Relaxed crystal structures

ZnI2 (Fdd2), relaxed in r2SCAN+rVV10:
{"group": "Fdd2", "cell": {"a": 13.95, "b": 26.301, "c": 8.018}, "sites": [["Zn", "8a", 0, 0, 0], ["Zn", "16b", 0.1284, 0.1115, 0.2666], ["I", "16b", 0.0472, 0.4244, 0.3008], ["I", "16b", 0.053, 0.3709, 0.8182], ["I", "16b", 0.0928, 0.2684, 0.4171]]}

Zn3(SeH)2Se2 (Fdd2), relaxed in r2SCAN+rVV10:
{"group": "Fdd2", "cell": {"a": 5.624, "b": 48.703, "c": 5.625}, "sites": [["Zn", "8a", 0, 0, 0], ["Zn", "16b", 0.5023, 0.0581, 0.0028], ["Se", "16b", 0.2512, 0.029, 0.7514], ["Se", "16b", 0.2254, 0.0875, 0.2259], ["H", "16b", 0.3954, 0.0994, 0.3959]]}

Zn3(OH)2Se2 (Fdd2), relaxed in r2SCAN+rVV10:
{"group": "Fdd2", "cell": {"a": 5.322, "b": 38.199, "c": 5.325}, "sites": [["Zn", "8a", 0, 0, 0], ["Zn", "16b", 0.4968, 0.0776, -0.0043], ["Se", "16b", 0.2477, 0.039, 0.7474], ["O", "16b", 0.2474, 0.1, 0.2464], ["H", "16b", 0.3426, 0.118, 0.3416]]}

Zn3(OH)2S2 (Fdd2), relaxed in r2SCAN+rVV10:
{"group": "Fdd2", "cell": {"a": 5.143, "b": 37.459, "c": 5.141}, "sites": [["Zn", "8a", 0, 0, 0], ["Zn", "16b", 0.4974, 0.0744, -0.003], ["S", "16b", 0.2486, 0.0374, 0.7484], ["O", "16b", 0.2467, 0.0987, 0.2463], ["H", "16b", 0.3435, 0.1174, 0.3431]]}

Be3(SH)2Se2 (Fdd2), relaxed in r2SCAN+rVV10:
{"group": "Fdd2", "cell": {"a": 5.082, "b": 44.284, "c": 5.082}, "sites": [["Be", "8a", 0, 0, 0], ["Be", "16b", 0.4985, 0.0587, -0.0017], ["Se", "16b", 0.2489, 0.0293, 0.7488], ["S", "16b", 0.2316, 0.0848, 0.2315], ["H", "16b", 0.3981, 0.099, 0.398]]}

Mg4Se3Br2 (Fdd2), relaxed in r2SCAN+rVV10:
{"group": "Fdd2", "cell": {"a": 6.67, "b": 63.205, "c": 3.848}, "sites": [["Se", "8a", 0, 0, 0], ["Mg", "16b", 0.3333, 0.0249, 0], ["Se", "16b", 0.6667, 0.0499, 0], ["Mg", "16b", 0, 0.0749, 0], ["Br", "16b", 0.3331, 0.0984, 0.0005]]}

Mg4Se3Cl2 (Fdd2), relaxed in r2SCAN+rVV10:
{"group": "Fdd2", "cell": {"a": 6.588, "b": 61.078, "c": 3.8}, "sites": [["Se", "8a", 0, 0, 0], ["Mg", "16b", 0.3333, 0.026, 0], ["Se", "16b", 0.6667, 0.0519, 0], ["Mg", "16b", 0, 0.0781, 0], ["Cl", "16b", 0.3331, 0.0993, 0.0006]]}
